Relaxed crystal structures

SmPdAg2 (P4/mmm), relaxed in r2SCAN:
{"group": "P4/mmm", "cell": {"a": 4.029, "c": 4.956}, "sites": [["Sm", "1a", 0, 0, 0], ["Pd", "1c", 0.5, 0.5, 0], ["Ag", "2e", 0, 0.5, 0.5]]}

SmPd4In3 (Im-3m), relaxed in r2SCAN:
{"group": "Im-3m", "cell": {"a": 6.704}, "sites": [["Sm", "2a", 0, 0, 0], ["In", "6b", 0, 0.5, 0.5], ["Pd", "8c", 0.25, 0.25, 0.25]]}

SmPdAu2 (Pmmn), relaxed in r2SCAN:
{"group": "Pmmn", "origin": 1, "cell": {"a": 5.675, "b": 5.087, "c": 5.4}, "sites": [["Sm", "2a", 0, 0, 0.651], ["Pd", "2b", 0, 0.5, 0.3165], ["Au", "4f", 0.2522, 0, 0.1618]]}

SmPdAu2 (P4/mmm), relaxed in r2SCAN:
{"group": "P4/mmm", "cell": {"a": 4.326, "c": 4.224}, "sites": [["Sm", "1a", 0, 0, 0], ["Pd", "1c", 0.5, 0.5, 0], ["Au", "2e", 0, 0.5, 0.5]]}

SmPdAu2 (I4/mmm), relaxed in r2SCAN:
{"group": "I4/mmm", "cell": {"a": 4.182, "c": 8.895}, "sites": [["Sm", "2a", 0, 0, 0], ["Pd", "2b", 0, 0, 0.5], ["Au", "4d", 0, 0.5, 0.25]]}

SmPdAu2 (Pmn21), relaxed in r2SCAN:
{"group": "Pmn2_1", "cell": {"a": 5.018, "b": 5.306, "c": 5.866}, "sites": [["Sm", "2a", 0, 0.6521, 0], ["Au", "2a", 0, 0.6868, 0.4993], ["Pd", "2a", 0, 0.1621, 0.2519], ["Au", "2a", 0, 0.1559, 0.7482]]}

SmPdAu3 (Cm), relaxed in r2SCAN:
{"group": "Cm", "cell": {"a": 9.437, "b": 4.237, "c": 6.673, "beta": 134.02}, "sites": [["Sm", "2a", 0, 0, 0], ["Pd", "2a", 0.4036, 0, 0.2045], ["Au", "2a", 0.1907, 0, 0.5965], ["Au", "2a", 0.595, 0, 0.7846], ["Au", "2a", 0.8008, 0, 0.3908]]}

SmPd2Au3 (Imm2), relaxed in LDA:
{"group": "Imm2", "cell": {"a": 5.311, "b": 5.338, "c": 7.474}, "sites": [["Sm", "2a", 0, 0, 0], ["Au", "2b", 0, 0.5, 0.2568], ["Pd", "4d", 0, 0.2492, 0.6277], ["Au", "4c", 0.2494, 0, 0.3788]]}

SmPd2Au3 (R3m), relaxed in LDA:
{"group": "R3m", "cell": {"a": 5.331, "c": 13.032}, "sites": [["Sm", "3a", 0, 0, 0], ["Pd", "3a", 0, 0, 0.2534], ["Pd", "3a", 0, 0, 0.6263], ["Au", "9b", 0.166, 0.834, 0.4602]]}

SmPd2Au3 (Imm2), relaxed in r2SCAN:
{"group": "Imm2", "cell": {"a": 5.402, "b": 5.454, "c": 7.612}, "sites": [["Sm", "2a", 0, 0, 0], ["Au", "2b", 0, 0.5, 0.255], ["Pd", "4d", 0, 0.2491, 0.6278], ["Au", "4c", 0.2495, 0, 0.3789]]}

SmPd2Au3 (C2221), relaxed in r2SCAN:
{"group": "C222_1", "cell": {"a": 7.64, "b": 7.661, "c": 7.665}, "sites": [["Sm", "4a", 0.2527, 0, 0], ["Au", "4b", 0, 0.7331, 0.25], ["Pd", "8c", 0.878, 0.6245, 0.6229], ["Au", "8c", 0.6296, 0.6258, 0.374]]}

SmPd2Au3 (P6/mmm), relaxed in r2SCAN:
{"group": "P6/mmm", "cell": {"a": 5.416, "c": 4.583}, "sites": [["Sm", "1a", 0, 0, 0], ["Pd", "2c", "1/3", "2/3", 0], ["Au", "3g", 0.5, 0, 0.5]]}
